Relaxed structures from a DFT study of W on In's site next to a vacancy of In in InGaZnO4 (P2/m); Ga and Zn ordered in rows, on the In site with 6 O at a mean 2.19 Å and the In site with 6 O at a mean 2.19 Å

They can include metastable forms, forms that only their symmetry keeps from distorting, and reference structures, such as a clean host or a free molecule. Many lattices were held, and may come from another functional. Learned potentials proposed many of the starting structures, and made any amorphous part.

A supercell with the defect (24 Ga, 22 In, 96 O, 1 W and 24 Zn atoms, charge +2, net moment 2 μB), relaxed in HSE06:
167
Lattice="-6.6269 -7.6318 8.5523 -6.6422 7.5823 -8.6074 -3.3892 -9.5682 -8.6349" pbc="T T T"
Zn -10.018 -1.987 -17.192
O -9.96 -1.94 -14.93
Ga -8.347 -2.939 -14.711
O -13.34 -5.786 -12.851
O -6.674 -5.772 -12.766
O -8.35 -2.925 -12.785
O -9.995 -0.057 -12.793
O -10.006 -5.786 -12.679
O -11.641 -2.918 -12.691
O -8.285 2.845 -12.662
In -11.669 -4.836 -11.692
In -8.366 -4.832 -11.672
In -10.003 -1.971 -11.677
In -8.333 0.906 -11.676
In -6.697 -1.942 -11.646
O -11.704 -6.762 -10.69
O -8.368 -1.007 -10.672
O -8.339 -6.742 -10.569
O -5.174 -6.667 -10.563
O -10.012 -3.883 -10.566
O -6.741 -3.863 -10.642
Ga -14.979 -6.773 -8.738
Zn -11.679 -6.745 -8.702
Zn -6.702 -3.854 -8.653
Ga -11.648 -1.022 -8.652
Zn -8.341 -1.001 -8.697
Ga -13.393 -9.65 -8.565
Ga -6.737 -9.585 -8.612
Ga -8.366 -6.737 -8.624
Ga -10.022 -3.885 -8.634
Ga -5.024 -1.003 -8.574
Ga -6.691 1.846 -8.571
O -13.387 -7.784 -8.5
Zn -5.002 -6.736 -8.536
O -6.74 -7.696 -8.419
O -8.419 -4.857 -8.406
O -10.039 -2.009 -8.438
O -6.705 3.741 -8.437
O -9.967 -7.66 -8.328
O -11.62 -4.801 -8.298
O -4.983 -4.784 -8.326
O -6.641 -1.909 -8.271
O -8.299 0.928 -8.273
O -11.65 -1.025 -6.552
O -13.369 -9.628 -6.473
O -6.745 -9.614 -6.476
O -14.995 -6.773 -6.481
O -8.386 -6.758 -6.464
O -8.337 4.71 -6.465
O -9.965 -9.556 -6.368
O -11.602 -6.687 -6.357
O -4.94 -6.679 -6.361
O -10.04 -3.878 -6.42
O -3.399 -3.88 -6.445
O -5.038 -1.021 -6.43
O -6.734 1.844 -6.416
O -13.24 -3.814 -6.309
O -6.607 -3.824 -6.348
O -8.279 -0.961 -6.276
O -9.94 1.906 -6.313
O -4.916 4.739 -6.268
Ga -8.354 -10.532 -6.167
Ga -9.99 -7.669 -6.164
Ga -11.635 -4.806 -6.151
Ga -6.648 -1.935 -6.151
Zn -11.667 -10.541 -6.075
Zn -5.037 -10.51 -6.051
Zn -13.308 -7.686 -6.076
Zn -6.683 -7.673 -6.067
Ga -3.312 -7.64 -6.11
Zn -8.332 -4.818 -6.091
Ga -4.997 -4.788 -6.124
Zn -9.982 -1.95 -6.089
Ga -8.334 0.921 -6.127
Zn -5.002 0.925 -6.057
Zn -3.326 -1.937 -6.045
Zn -6.645 3.776 -6.019
O -10.026 -13.222 -4.218
O -8.358 -10.558 -4.223
O -10.001 -7.673 -4.221
O -11.656 -4.798 -4.181
O -5.006 -4.801 -4.202
O -6.679 -1.95 -4.204
O -12.988 -1.831 -4.211
O -11.647 -10.514 -4.096
O -13.28 -7.665 -4.095
O -6.646 -7.644 -4.096
O -8.313 -4.787 -4.1
O -3.318 -1.921 -4.055
O -11.455 0.512 -4.149
O -8.406 0.901 -4.142
O -5.027 0.925 -4.068
O -10.108 -1.891 -4.042
In -11.705 -12.387 -3.072
In -9.992 -9.577 -3.102
In -6.677 -9.562 -3.108
In -11.641 -6.736 -3.08
In -8.333 -6.714 -3.107
In -5.007 -6.697 -3.075
In -13.278 -3.892 -3.064
In -9.974 -3.878 -3.096
In -6.659 -3.854 -3.101
In -3.34 -3.824 -3.081
In -8.316 -1.007 -3.109
In -5.013 -0.985 -3.069
W -11.674 -0.942 -3.104
In -9.988 1.912 -3.076
In -3.347 1.854 -3.116
In -8.315 -12.435 -3.04
In -1.716 -0.913 -3.022
In -6.654 1.874 -3.033
O -6.677 -11.456 -2.091
O -8.349 -8.632 -2.111
O -10.005 -5.771 -2.084
O -3.36 -5.729 -2.08
O -5.027 -2.903 -2.078
O -11.616 -2.769 -2.136
O -6.71 -0.057 -2.069
O -8.224 -14.282 -2.021
O -10.004 -11.501 -1.989
O -11.643 -8.635 -1.964
O -5.011 -8.594 -1.967
O -13.294 -5.772 -1.965
O -6.675 -5.747 -1.98
O -8.335 -2.883 -2.002
O -1.608 -2.798 -1.984
O -10.212 -0.224 -1.975
O -3.358 -0.012 -1.914
Zn -6.676 -11.48 -0.122
Zn -8.332 -8.615 -0.135
Zn -9.97 -5.775 -0.087
Ga -6.699 -5.776 -0.053
Zn -3.34 -5.716 -0.105
Zn -11.623 -2.913 -0.095
Ga -8.345 -2.897 -0.054
Zn -4.989 -2.878 -0.103
Zn -6.653 -0.026 -0.078
Ga -10.001 -11.495 -0.033
Ga -1.663 -2.848 0.009
O -8.386 -1.02 0.129
O -9.915 -15.281 0.234
O -8.387 -12.47 0.154
O -10.032 -9.61 0.168
O -11.7 -6.746 0.189
O -5.065 -6.704 0.164
O -6.733 -3.883 0.18
O -1.709 -0.965 0.161
O -6.621 -9.535 0.269
O -8.274 -6.701 0.288
O -9.927 -3.827 0.258
O -3.263 -3.778 0.276
O -4.947 -0.947 0.311
O -11.582 -1.011 0.376
O -8.346 -2.9 2.142
O -6.7 -5.793 2.177
O -4.933 -2.852 2.249
Ga -6.596 -9.529 2.33
O -8.209 -8.597 2.309
O -9.888 -5.715 2.27
Zn -4.995 -6.679 2.435
Zn -6.644 -3.857 2.382
Zn -8.312 -12.422 2.498
Ga -8.285 -6.712 2.542
Ga -9.928 -3.841 2.471
Ga -3.3 -3.79 2.46
O -8.41 -6.785 4.433
O -6.37 -7.978 6.58
